Relaxed point defects in B12Si2Mg (Imma)

Each is one defect in a periodic cell, named by the atoms that it adds and removes. Nearby atoms may have rearranged, and its site needn't be the most stable one. Unless it was free, the lattice is the bulk crystal's, which may come from another functional.

One B vacancy (B95Mg8Si16, charge +1), loosely relaxed in r2SCAN:
119
Lattice="6.2358 0 -8.3672 -6.2358 0 -8.3672 0 10.7572 0" pbc="T T T"
B 0.071 1.78 -16.433
B 0.041 3.604 -16.427
B 0.044 6.333 -15.392
B 0.076 9.8 -15.4
B -0.853 0.593 -15.342
B 1.03 0.567 -15.347
B -0.905 4.8 -15.345
B 0.99 4.805 -15.339
B -2.066 0.589 -13.91
Mg -0.891 2.716 -13.836
Si 0.075 6.943 -13.534
Si 0.091 9.188 -13.541
B -1.645 6.214 -12.851
B 1.749 6.184 -12.862
B -1.622 9.935 -12.853
B 1.783 9.917 -12.9
B 1.778 0.789 -12.258
B 3.16 7.139 -12.253
B -3.06 8.987 -12.263
B 3.184 8.959 -12.279
B -1.599 0.816 -12.179
B 1.749 4.546 -12.227
B -1.65 4.558 -12.234
B -3.072 7.167 -12.247
Si 0.158 1.533 -11.472
Si 0.075 3.785 -11.549
B 3.167 0.887 -11.225
B -3.047 0.952 -11.204
B -3.068 4.439 -11.208
B 3.156 4.41 -11.221
B -4.017 5.976 -11.168
B -2.118 5.964 -11.153
B 2.21 5.955 -11.168
Mg -0.844 8.089 -11.229
B 2.231 10.113 -11.217
B -3.993 10.171 -11.179
B 4.113 5.934 -11.15
B -2.12 10.173 -11.149
B 0.944 10.023 -9.893
B -0.911 10.126 -9.753
B 0.024 4.431 -9.697
B -0.913 5.976 -9.735
B 0.977 5.951 -9.746
Mg 2.224 8.035 -9.718
Mg -3.988 8.057 -9.685
B 0.23 0.827 -9.589
Si 3.362 1.637 -9.457
Si -2.973 1.571 -9.354
Si -3.052 3.811 -9.352
Si 3.151 3.849 -9.321
B -4.72 0.823 -8.676
B -1.26 0.832 -8.676
B 4.92 0.8 -8.666
B -4.774 4.552 -8.67
B -1.379 4.57 -8.678
B 1.431 4.565 -8.66
B 4.869 4.556 -8.66
B 0.032 8.944 -8.676
B 0.024 7.152 -8.638
B 1.449 10.068 -8.245
B 0.016 3.603 -8.054
B -4.774 6.2 -8.055
B -4.739 9.93 -8.066
B -1.325 9.94 -8.058
B 4.909 9.934 -8.056
B 0.073 1.813 -7.966
B -1.375 6.191 -8.04
B 1.456 6.212 -8.047
B 4.857 6.214 -8.048
Si -3.054 6.93 -7.372
Si 3.167 7.002 -7.378
Si -3.007 9.203 -7.395
Si 3.173 9.294 -7.44
Mg -4.005 2.693 -7.073
B 0.139 9.878 -7.083
B -0.921 0.576 -6.981
B 1.013 0.676 -6.958
Mg 2.18 2.725 -6.979
B -0.911 4.786 -6.982
B 0.985 4.82 -6.965
B 0.031 6.326 -7.016
B -3.992 0.573 -5.575
B -2.117 0.562 -5.578
B 2.262 0.602 -5.556
B -4.023 4.777 -5.557
B -2.126 4.794 -5.565
B 2.218 4.81 -5.556
B 4.112 4.823 -5.568
Mg -0.914 2.69 -5.491
B -3.073 6.314 -5.512
B 3.165 6.357 -5.513
B -3.043 9.791 -5.539
B 3.193 9.835 -5.538
Si 0.074 6.973 -5.168
Si 0.125 9.215 -5.215
B -3.067 1.756 -4.482
B 3.195 1.786 -4.459
B -3.079 3.586 -4.475
B 3.163 3.614 -4.472
B -1.65 6.195 -4.485
B 1.755 6.21 -4.495
B -1.615 9.922 -4.521
B 1.787 9.95 -4.502
B -1.628 0.807 -3.876
B 1.783 0.825 -3.867
B -1.646 4.54 -3.867
B 1.753 4.572 -3.862
Si 0.095 1.567 -3.215
Si 0.077 3.806 -3.192
Mg -0.877 8.042 -2.89
B -2.09 10.153 -2.813
B 0.989 5.95 -1.383
B -0.91 5.957 -1.371
B -0.863 10.16 -1.386
B 1.022 10.178 -1.397
B 0.082 0.965 -1.346
B 0.041 4.422 -1.333
B 0.041 7.151 -0.298
B 0.062 8.978 -0.301

One B vacancy (B95Mg8Si16, charge -1), loosely relaxed in r2SCAN:
119
Lattice="6.2358 0 -8.3672 -6.2358 0 -8.3672 0 10.7572 0" pbc="T T T"
B 0.001 1.758 -16.437
B 0.005 3.58 -16.429
B 0.975 0.582 -15.358
B -0.023 6.305 -15.388
B 0.042 9.788 -15.392
B -0.912 0.551 -15.335
B -0.958 4.779 -15.342
B 0.944 4.774 -15.346
Mg 0.964 2.672 -13.834
Si 0.005 6.938 -13.529
Si 0.028 9.179 -13.534
B -1.715 6.207 -12.861
B 1.689 6.188 -12.853
B -1.689 9.939 -12.854
B 1.718 9.923 -12.897
B 3.09 7.138 -12.253
B -3.146 7.163 -12.255
B -3.136 8.987 -12.255
B 3.106 8.97 -12.277
B -1.691 0.825 -12.225
B 1.7 0.803 -12.245
B -1.711 4.563 -12.233
B 1.689 4.551 -12.226
Si -0.034 3.804 -11.558
Si -0.007 1.562 -11.55
B -3.116 0.956 -11.213
B -3.126 4.439 -11.208
B 3.101 4.382 -11.196
B -4.09 5.971 -11.171
B -2.189 5.974 -11.165
B 2.156 5.956 -11.157
Mg -0.895 8.133 -11.177
B 2.132 10.124 -11.207
B -4.071 10.171 -11.18
B -2.179 10.194 -11.157
B 4.046 10.16 -11.161
B 3.06 0.891 -11.13
B 4.039 5.922 -11.148
B 0.922 10.151 -9.853
B -0.938 10.22 -9.764
B 0.049 0.961 -9.686
B -0.017 4.455 -9.708
B -0.968 5.998 -9.746
B 0.929 5.965 -9.748
Mg -4.074 8.059 -9.681
Mg 2.113 8.114 -9.648
Si -3.13 1.574 -9.358
Si 3.022 3.677 -9.33
Si -3.149 3.821 -9.348
Si 2.869 1.322 -9.143
B -4.824 0.828 -8.686
B 4.784 0.764 -8.654
B -1.37 0.86 -8.7
B -4.837 4.541 -8.672
B 4.787 4.497 -8.671
B -1.435 4.596 -8.683
B 1.395 4.573 -8.682
B 0.043 9.032 -8.698
B -0.017 7.186 -8.649
B 1.576 10.115 -8.187
B 0.029 1.849 -8.069
B -0.01 3.637 -8.078
B -1.43 6.23 -8.052
B 1.404 6.21 -8.052
B 4.793 6.164 -8.053
B -4.783 9.942 -8.057
B -1.334 9.977 -8.058
B -4.836 6.184 -8.046
B 4.862 9.889 -8.033
Si 3.127 6.936 -7.384
Si -3.115 6.967 -7.372
Si -3.022 9.205 -7.396
Si 3.161 9.197 -7.385
B 1.134 0.739 -7.088
Mg -2.09 2.68 -7.111
B 0.155 9.943 -7.093
B -0.89 0.641 -6.994
Mg 4.049 2.635 -7.036
B -0.951 4.83 -6.987
B 0.936 4.81 -6.99
B -0.02 6.348 -7.025
B -4.035 0.573 -5.57
B 2.219 0.598 -5.58
Mg 0.933 2.657 -5.6
B -4.068 4.791 -5.561
B -2.172 4.781 -5.561
B 2.162 4.803 -5.567
B 4.059 4.783 -5.555
B -2.149 0.61 -5.543
B 4.099 0.585 -5.547
B -3.134 6.315 -5.517
B 3.102 6.33 -5.52
B -3.094 9.813 -5.536
B 3.13 9.814 -5.526
Si 0.011 6.983 -5.169
Si 0.05 9.241 -5.23
B 3.151 1.779 -4.474
B -3.109 3.59 -4.469
B 3.131 3.606 -4.474
B -1.711 6.188 -4.489
B 1.687 6.208 -4.497
B 1.717 9.945 -4.503
B -1.684 9.952 -4.504
B -3.108 1.771 -4.44
B 1.707 0.825 -3.881
B -1.71 4.539 -3.864
B 1.689 4.558 -3.869
B -1.725 0.827 -3.819
Si -0.019 1.565 -3.2
Si -0.02 3.793 -3.202
Mg -0.98 8.06 -2.902
B -0.985 5.932 -1.373
B 0.913 5.936 -1.375
B -0.958 10.141 -1.366
B 0.939 10.175 -1.39
B -0.027 0.94 -1.336
B -0.016 4.402 -1.335
B -0.034 7.125 -0.291
B 0.004 8.959 -0.288

One B vacancy (B95Mg8Si16, charge -3), loosely relaxed in r2SCAN:
119
Lattice="6.2358 0 -8.3672 -6.2358 0 -8.3672 0 10.7572 0" pbc="T T T"
B -0.013 1.76 -16.463
B -0.014 3.608 -16.435
B -0.03 9.821 -15.456
B -0.985 0.552 -15.381
B 0.941 0.572 -15.39
B -0.036 6.334 -15.374
B -0.975 4.81 -15.332
B 0.922 4.81 -15.345
Mg 0.859 2.724 -14.041
Si -0.036 9.188 -13.644
Si -0.037 6.935 -13.493
B -1.74 9.915 -12.89
B 1.666 9.926 -12.883
B -1.739 6.194 -12.839
B 1.667 6.203 -12.833
B -3.165 8.956 -12.27
B 3.088 8.965 -12.27
B -1.757 0.791 -12.246
B 1.67 0.81 -12.241
B -1.728 4.555 -12.188
B 1.658 4.557 -12.188
B -3.156 7.155 -12.244
B 3.079 7.161 -12.242
Si -0.057 1.643 -11.944
Si -0.045 3.776 -11.496
Mg 0.004 8.654 -11.267
B -3.159 0.926 -11.225
B 3.087 0.936 -11.217
B -3.153 4.436 -11.184
B 3.088 4.439 -11.18
B -4.117 10.133 -11.183
B -2.203 10.142 -11.185
B 2.134 10.147 -11.183
B 4.043 10.143 -11.183
B -4.116 5.979 -11.146
B -2.214 5.976 -11.147
B 2.14 5.983 -11.144
B 4.044 5.978 -11.144
B 0.909 10.147 -9.774
B -0.972 10.164 -9.781
B -0.03 4.437 -9.662
B -0.979 5.965 -9.72
B 0.904 5.972 -9.715
Mg -2.453 8.08 -9.671
Mg 2.482 8.092 -9.716
Si -3.123 1.549 -9.366
Si 3.014 1.554 -9.349
Si -3.17 3.798 -9.325
Si 3.065 3.804 -9.315
B -4.842 0.815 -8.715
B -1.377 0.826 -8.698
B 1.306 0.824 -8.707
B 4.776 0.819 -8.709
B -4.851 4.562 -8.665
B 4.788 4.553 -8.66
B -0.035 8.952 -8.701
B -1.448 4.561 -8.646
B 1.384 4.571 -8.645
B -0.042 7.156 -8.639
B -4.844 9.932 -8.084
B 4.781 9.925 -8.091
B -1.446 9.958 -8.089
B 1.384 9.966 -8.087
B -0.007 1.793 -7.981
B -0.007 3.616 -8.019
B -4.858 6.203 -8.038
B -1.458 6.207 -8.026
B 1.383 6.211 -8.022
B 4.789 6.202 -8.045
Si 3.105 6.943 -7.358
Si -3.177 6.952 -7.355
Si -3.153 9.203 -7.388
Si 3.087 9.201 -7.391
Mg -2.096 2.632 -7.112
B -0.029 9.783 -7.059
B -0.993 0.567 -6.992
B 0.956 0.586 -7.008
Mg 4.134 2.666 -6.961
B 0.919 4.813 -6.956
B -0.037 6.343 -7.004
B -0.979 4.82 -6.949
B 2.137 0.544 -5.587
B -4.082 0.561 -5.584
B -2.199 0.571 -5.575
B 4.018 0.558 -5.575
Mg 0.882 2.633 -5.608
B -4.1 4.807 -5.533
B -2.205 4.783 -5.535
B 2.136 4.798 -5.542
B 4.041 4.782 -5.528
B -3.153 6.326 -5.495
B 3.082 6.321 -5.496
B -3.139 9.797 -5.528
B 3.065 9.781 -5.528
Si -0.043 9.184 -5.199
Si -0.042 6.944 -5.144
B -3.144 1.763 -4.489
B 3.087 1.751 -4.489
B -3.149 3.599 -4.458
B 3.099 3.596 -4.46
B -1.739 6.201 -4.47
B 1.664 6.203 -4.469
B -1.732 9.917 -4.502
B 1.656 9.904 -4.5
B -1.747 0.808 -3.879
B 1.664 0.8 -3.887
B -1.743 4.555 -3.845
B 1.667 4.551 -3.848
Si -0.057 1.554 -3.225
Si -0.052 3.805 -3.187
Mg 0.108 8.101 -2.681
B -0.031 0.932 -1.361
B -0.991 5.971 -1.371
B 0.913 5.974 -1.365
B 0.916 10.15 -1.401
B -0.994 10.151 -1.408
B -0.03 4.435 -1.325
B -0.038 7.154 -0.279
B -0.036 8.973 -0.306

One B vacancy (B95Mg8Si16, charge -2, atomic moments summing to 0.4 μB), loosely relaxed in r2SCAN:
119
Lattice="6.2358 0 -8.3672 -6.2358 0 -8.3672 0 10.7572 0" pbc="T T T"
B -0.049 1.771 -16.451
B -0.055 3.606 -16.441
B -1 0.57 -15.353
B 0.895 0.585 -15.363
B -0.067 6.326 -15.382
B -0.056 9.806 -15.395
B -1.01 4.799 -15.342
B 0.878 4.788 -15.349
Mg 0.881 2.667 -13.849
Si -0.086 6.943 -13.518
Si -0.077 9.194 -13.523
B -1.762 6.177 -12.852
B -1.77 9.937 -12.873
B 1.654 9.931 -12.864
B 1.622 6.191 -12.843
B -3.169 7.146 -12.255
B -3.173 8.981 -12.271
B 3.076 8.981 -12.263
B -1.772 0.801 -12.216
B 1.658 0.809 -12.223
B -1.766 4.528 -12.208
B 1.626 4.529 -12.211
B 3.057 7.151 -12.248
Si -0.07 1.462 -11.515
Si -0.09 3.714 -11.508
B -3.193 0.949 -11.22
B 3.084 0.949 -11.213
B -3.186 4.426 -11.197
B 3.052 4.43 -11.193
B -4.126 5.952 -11.158
B -2.233 5.961 -11.16
B 3.994 5.969 -11.163
B -4.125 10.18 -11.178
B -2.241 10.161 -11.171
B 2.132 10.177 -11.16
B 4.017 10.163 -11.182
B 2.097 5.955 -11.15
Mg 0.881 8.129 -11.143
B -0.996 10.227 -9.821
B 0.879 10.194 -9.814
B -0.063 4.439 -9.68
B -1.012 5.951 -9.744
B 0.877 5.968 -9.731
Mg 3.986 8.089 -9.674
Mg -2.157 8.127 -9.64
Si -3.172 1.555 -9.359
Si 2.998 1.56 -9.35
Si -3.212 3.802 -9.336
Si 3.03 3.804 -9.332
B -4.877 0.819 -8.696
B 4.753 0.826 -8.69
B -1.426 0.856 -8.691
B 1.283 0.857 -8.716
B -4.889 4.565 -8.676
B -1.486 4.564 -8.66
B 1.35 4.573 -8.664
B 4.749 4.558 -8.672
B -0.051 7.165 -8.665
B -0.042 9.008 -8.736
B -4.878 9.938 -8.054
B 4.756 9.932 -8.061
B -1.463 9.982 -8.106
B 1.345 9.995 -8.109
B -0.046 1.815 -7.997
B -0.048 3.621 -8.035
B -4.89 6.2 -8.041
B -1.486 6.215 -8.046
B 1.348 6.211 -8.038
B 4.748 6.205 -8.048
Si -3.21 6.961 -7.375
Si 3.032 6.964 -7.372
Si -3.175 9.214 -7.393
Si 3.007 9.211 -7.406
Mg -2.143 2.637 -7.13
Mg 4.024 2.659 -7.057
B -0.051 9.818 -7.068
B -1.021 0.587 -6.991
B 0.922 0.606 -7.019
B -1.013 4.826 -6.968
B 0.879 4.817 -6.977
B -0.065 6.349 -7.02
B -4.117 0.571 -5.572
B -2.221 0.587 -5.568
B 2.113 0.571 -5.589
B 4.01 0.59 -5.559
Mg 0.819 2.634 -5.623
B -4.141 4.795 -5.556
B -2.241 4.786 -5.552
B 2.099 4.798 -5.564
B 4.003 4.774 -5.547
B -3.194 6.323 -5.514
B 3.06 6.318 -5.516
B -3.164 9.811 -5.531
B 3.057 9.811 -5.54
Si -0.093 6.952 -5.159
Si -0.078 9.205 -5.207
B -3.159 1.771 -4.48
B 3.062 1.771 -4.486
B -3.173 3.597 -4.468
B 3.056 3.593 -4.475
B -1.777 6.194 -4.49
B 1.634 6.196 -4.489
B -1.754 9.935 -4.508
B 1.637 9.93 -4.511
B -1.756 0.813 -3.874
B 1.637 0.822 -3.892
B 1.63 4.548 -3.867
B -1.773 4.559 -3.855
Si -0.075 1.568 -3.217
Si -0.085 3.803 -3.197
Mg 0.911 8.083 -2.905
B -0.057 0.944 -1.352
B -1.015 5.958 -1.38
B 0.877 5.973 -1.37
B -1.001 10.178 -1.394
B 0.885 10.161 -1.383
B -0.067 4.434 -1.339
B -0.058 7.154 -0.288
B -0.051 8.981 -0.293

One interstitial Mg atom (B96Mg9Si16, charge +2), loosely relaxed in r2SCAN:
121
Lattice="6.2358 0 -8.3672 -6.2358 0 -8.3672 0 10.7572 0" pbc="T T T"
B -0.046 1.772 -16.42
B -0.046 3.607 -16.416
B -0.014 6.344 -15.381
B -0.013 9.792 -15.382
B -0.973 0.577 -15.344
B 0.92 0.559 -15.328
B -0.972 4.803 -15.342
B 0.918 4.821 -15.326
Mg -1.01 2.688 -14.008
Si -0.016 6.952 -13.525
Si -0.016 9.186 -13.522
B 1.725 6.221 -12.877
B 1.725 9.915 -12.875
B -1.694 6.198 -12.849
B -1.696 9.938 -12.848
B 1.772 0.785 -12.262
B 1.772 4.592 -12.26
B 3.162 7.162 -12.264
B 3.161 8.974 -12.261
B -1.696 0.825 -12.228
B -1.694 4.551 -12.222
B -3.093 7.151 -12.239
B -3.094 8.985 -12.237
Si 0.116 1.53 -11.675
Si 0.12 3.851 -11.671
B 3.144 0.944 -11.215
B -3.124 0.953 -11.188
B -3.123 4.426 -11.185
B 3.145 4.435 -11.215
B -2.156 5.969 -11.159
B 2.209 5.967 -11.174
B 4.096 5.975 -11.174
Mg 0.967 8.067 -11.245
B -2.158 10.168 -11.16
B 2.21 10.17 -11.175
B 4.093 10.161 -11.174
B -4.06 5.951 -11.146
B -4.059 10.185 -11.147
Mg -1.512 2.688 -10.395
B -0.937 5.955 -9.767
B 0.967 5.966 -9.764
B -0.94 10.176 -9.768
B 0.968 10.165 -9.764
B 0.008 0.938 -9.738
B 0.009 4.436 -9.736
Mg -2.183 8.066 -9.694
Mg 4.06 8.066 -9.664
Si 3.136 1.564 -9.363
Si 3.137 3.815 -9.359
Si -3.213 1.528 -9.261
Si -3.214 3.854 -9.252
B -1.427 0.825 -8.695
B 1.416 0.828 -8.697
B 4.8 0.814 -8.668
B -1.425 4.552 -8.691
B 1.417 4.55 -8.693
B 4.801 4.565 -8.665
B 0.019 7.149 -8.682
B 0.019 8.982 -8.679
B -4.887 0.794 -8.648
B -4.889 4.585 -8.645
B -0.019 1.776 -8.084
B -0.018 3.602 -8.08
B -1.418 6.194 -8.069
B 1.418 6.192 -8.067
B -1.42 9.937 -8.067
B 1.418 9.939 -8.067
B -4.836 6.217 -8.04
B 4.807 6.206 -8.047
B -4.834 9.916 -8.04
B 4.807 9.926 -8.045
Si -3.134 6.945 -7.395
Si 3.088 6.94 -7.373
Si -3.134 9.185 -7.393
Si 3.089 9.191 -7.371
Mg 2.16 2.688 -7.08
B -0.952 0.597 -6.998
B 0.937 0.576 -6.99
B -0.95 4.782 -6.996
B 0.936 4.803 -6.988
B 0.002 6.323 -7.041
B 0.002 9.812 -7.042
Mg -4.118 2.69 -6.876
B -4.052 0.563 -5.576
B -2.165 0.569 -5.582
B 2.159 0.587 -5.558
B 4.044 0.577 -5.56
B -4.053 4.813 -5.575
B -2.163 4.806 -5.581
B 2.157 4.787 -5.555
B 4.046 4.796 -5.557
Mg -0.936 2.689 -5.477
B -3.091 6.343 -5.533
B 3.122 6.323 -5.51
B -3.092 9.791 -5.534
B 3.121 9.809 -5.511
Si -0.003 6.943 -5.181
Si -0.004 9.194 -5.178
B -3.112 1.768 -4.492
B 3.094 1.777 -4.478
B -3.111 3.608 -4.489
B 3.095 3.598 -4.473
B -1.681 6.207 -4.502
B 1.705 6.193 -4.484
B -1.683 9.929 -4.501
B 1.704 9.943 -4.483
B -1.681 0.813 -3.881
B 1.702 0.831 -3.862
B 1.702 4.544 -3.858
B -1.68 4.562 -3.878
Si 0.022 1.565 -3.188
Si 0.022 3.81 -3.184
Mg 0.92 8.067 -2.871
B -0.945 5.959 -1.38
B 0.937 5.974 -1.365
B -0.947 10.172 -1.38
B 0.938 10.158 -1.366
B -0.027 0.946 -1.331
B -0.027 4.429 -1.329
B 0.005 7.159 -0.286
B 0.006 8.973 -0.284

One interstitial Si atom (B96Mg8Si17, charge +2), loosely relaxed in r2SCAN:
121
Lattice="6.2358 0 -8.3672 -6.2358 0 -8.3672 0 10.7572 0" pbc="T T T"
B -0.056 1.783 -16.443
B -0.057 3.612 -16.439
B 0.891 0.589 -15.359
B 0.887 4.804 -15.358
B -0.065 6.339 -15.395
B -0.061 9.81 -15.396
B -1 0.582 -15.343
B -1.003 4.811 -15.343
Mg 0.906 2.692 -13.911
Si -0.073 6.953 -13.54
Si -0.071 9.199 -13.533
B -1.756 6.218 -12.861
B 1.654 6.227 -12.871
B -1.755 9.931 -12.862
B 1.657 9.924 -12.871
B 1.678 0.802 -12.267
B 1.672 4.586 -12.264
B 3.082 7.166 -12.262
B 3.083 8.983 -12.261
B -1.744 0.812 -12.23
B -1.748 4.579 -12.223
B -3.162 7.158 -12.231
B -3.161 8.993 -12.232
Si 0.004 1.57 -11.575
Si 0.004 3.824 -11.564
B -3.214 0.91 -11.201
B 3.071 0.952 -11.219
B 3.068 4.44 -11.217
B -3.22 4.484 -11.194
B 2.125 5.965 -11.17
B 4.009 5.98 -11.173
Mg 0.913 8.075 -11.233
B -4.153 10.169 -11.152
B -2.212 10.17 -11.151
B 2.13 10.185 -11.173
B 4.012 10.17 -11.175
B -4.154 5.98 -11.147
B -2.211 5.978 -11.148
Si -2.081 2.705 -10.963
B -0.998 5.955 -9.754
B -0.998 10.198 -9.757
B -0.034 0.953 -9.708
B -0.04 4.44 -9.703
B 0.899 5.981 -9.741
Mg 3.991 8.074 -9.677
B 0.902 10.168 -9.744
Mg -2.209 8.073 -9.648
Si 3.037 1.577 -9.366
Si 3.033 3.822 -9.357
Si -3.231 1.545 -9.248
Si -3.231 3.845 -9.239
B -4.925 0.802 -8.69
B -1.461 0.832 -8.676
B 1.368 0.824 -8.682
B 4.748 0.83 -8.678
B -4.929 4.591 -8.688
B -1.464 4.562 -8.671
B 1.364 4.573 -8.676
B 4.744 4.563 -8.675
B -0.045 7.161 -8.659
B -0.043 8.987 -8.66
B -0.038 1.788 -8.076
B -0.039 3.608 -8.069
B -4.89 6.216 -8.055
B -1.477 6.208 -8.054
B 4.75 6.207 -8.052
B -4.886 9.929 -8.055
B -1.475 9.943 -8.058
B 4.752 9.938 -8.051
B 1.359 6.21 -8.049
B 1.361 9.939 -8.05
Si 3.038 6.949 -7.37
Si -3.199 6.954 -7.39
Si -3.196 9.191 -7.386
Si 3.042 9.195 -7.366
Mg 4.022 2.696 -7.117
B -0.994 0.578 -6.979
B 0.893 0.598 -6.995
B -0.996 4.816 -6.974
B 0.889 4.801 -6.989
B -0.053 6.34 -7.027
B -0.048 9.811 -7.033
Mg -2.179 2.697 -6.877
B -4.111 0.567 -5.588
B -2.219 0.583 -5.561
B 2.106 0.573 -5.577
B 4.017 0.603 -5.555
B -4.114 4.822 -5.588
B -2.221 4.808 -5.56
B 2.1 4.815 -5.57
B 4.014 4.785 -5.553
Mg 0.839 2.693 -5.543
B -3.164 6.348 -5.529
B 3.063 6.331 -5.505
B -3.159 9.801 -5.53
B 3.067 9.817 -5.508
Si -0.077 6.962 -5.171
Si -0.075 9.194 -5.171
B -3.154 1.776 -4.491
B 3.05 1.766 -4.479
B -3.155 3.615 -4.488
B 3.048 3.623 -4.474
B -1.754 6.211 -4.498
B 1.638 6.212 -4.488
B -1.753 9.94 -4.499
B 1.64 9.937 -4.49
B -1.756 0.819 -3.875
B 1.618 0.819 -3.869
B -1.758 4.572 -3.871
B 1.614 4.571 -3.864
Si -0.089 1.576 -3.204
Si -0.092 3.812 -3.197
Mg 0.829 8.078 -2.845
B -1.02 5.961 -1.389
B 0.862 5.982 -1.372
B -1.018 10.185 -1.39
B 0.865 10.164 -1.374
B -0.076 0.952 -1.343
B -0.077 4.44 -1.343
B -0.061 7.164 -0.293
B -0.06 8.983 -0.291

One interstitial Si atom (B96Mg8Si17, charge +4), loosely relaxed in r2SCAN:
121
Lattice="6.2358 0 -8.3672 -6.2358 0 -8.3672 0 10.7572 0" pbc="T T T"
B 0.055 1.769 -16.441
B 0.053 3.592 -16.436
B -0.879 0.567 -15.371
B -0.882 4.795 -15.367
B 0.068 6.33 -15.403
B 0.071 9.786 -15.407
B 1.019 0.562 -15.337
B 1.011 4.8 -15.332
Mg -0.94 2.679 -14.098
Si 0.094 6.944 -13.547
Si 0.096 9.18 -13.541
B -1.636 6.204 -12.886
B 1.765 6.189 -12.862
B -1.633 9.914 -12.887
B 1.769 9.932 -12.863
B -1.645 0.8 -12.279
B -1.65 4.555 -12.273
B -3.066 7.149 -12.272
B 3.178 7.15 -12.261
B -3.066 8.966 -12.27
B 3.182 8.971 -12.259
B 1.827 0.8 -12.228
B 1.819 4.561 -12.222
Si 0.078 1.526 -11.679
Si 0.073 3.831 -11.661
B -3.052 0.927 -11.257
Mg -0.871 8.058 -11.291
B 3.21 0.947 -11.209
B -3.059 4.428 -11.249
B 3.204 4.415 -11.205
B -2.108 5.948 -11.185
B 4.147 5.947 -11.165
B -4.008 5.963 -11.189
B 2.254 5.963 -11.174
B -4.003 10.153 -11.192
B -2.107 10.168 -11.186
B 2.262 10.156 -11.177
Si -0.984 2.677 -9.816
B -0.899 5.969 -9.776
B 1.043 5.963 -9.778
B -0.898 10.145 -9.779
B 1.047 10.154 -9.784
B 0.097 0.887 -9.722
B 0.093 4.474 -9.71
Mg -3.982 8.056 -9.704
Mg 2.34 8.058 -9.74
Si -3.07 1.536 -9.399
Si 3.225 1.559 -9.356
Si -3.076 3.831 -9.39
Si 3.223 3.804 -9.351
B -4.79 0.798 -8.662
B -1.349 0.781 -8.696
B 1.514 0.813 -8.697
B 4.894 0.803 -8.691
B 1.51 4.55 -8.689
B -4.793 4.56 -8.653
B -1.353 4.58 -8.687
B 4.892 4.558 -8.684
B 0.056 7.144 -8.706
B 0.056 8.971 -8.706
B 0.079 1.741 -8.071
B 0.078 3.622 -8.061
B -4.744 6.195 -8.063
B -1.356 6.21 -8.063
B 1.491 6.195 -8.078
B 4.903 6.19 -8.066
B -4.739 9.919 -8.064
B -1.353 9.901 -8.065
B 1.495 9.922 -8.083
B 4.906 9.924 -8.067
Si -3.036 6.936 -7.382
Si 3.206 6.937 -7.404
Si -3.032 9.175 -7.379
Si 3.209 9.177 -7.405
B 0.064 9.801 -7.054
B -0.889 0.586 -6.995
B 1.031 0.554 -6.987
Mg 2.305 2.68 -7.008
B -0.89 4.778 -6.99
B 1.022 4.808 -6.978
B 0.059 6.318 -7.048
Mg -3.998 2.684 -6.922
B -3.998 0.575 -5.563
B -2.107 0.568 -5.581
B 2.238 0.572 -5.58
B 4.126 0.556 -5.602
B -4.007 4.782 -5.558
B -2.112 4.789 -5.578
B 2.231 4.782 -5.574
B 4.123 4.8 -5.599
B -3.056 6.321 -5.523
B 3.176 6.326 -5.539
B -3.053 9.797 -5.525
B 3.181 9.787 -5.543
Mg -0.878 2.684 -5.417
Si 0.081 6.934 -5.189
Si 0.086 9.181 -5.191
B -3.049 1.769 -4.48
B 3.172 1.766 -4.512
B -3.052 3.589 -4.475
B 3.169 3.589 -4.507
B -1.636 6.194 -4.503
B 1.761 6.194 -4.515
B -1.631 9.925 -4.502
B 1.765 9.922 -4.517
B -1.617 0.812 -3.885
B 1.767 0.803 -3.891
B -1.621 4.544 -3.879
B 1.762 4.55 -3.887
Si 0.098 1.557 -3.209
Si 0.093 3.802 -3.202
Mg -0.839 8.057 -2.88
B -2.086 10.173 -2.802
B 0.069 0.947 -1.351
B 1.013 5.941 -1.4
B -0.875 5.958 -1.389
B -0.873 10.155 -1.393
B 1.02 10.171 -1.403
B 0.065 4.409 -1.347
B 0.064 7.148 -0.309
B 0.069 8.964 -0.307
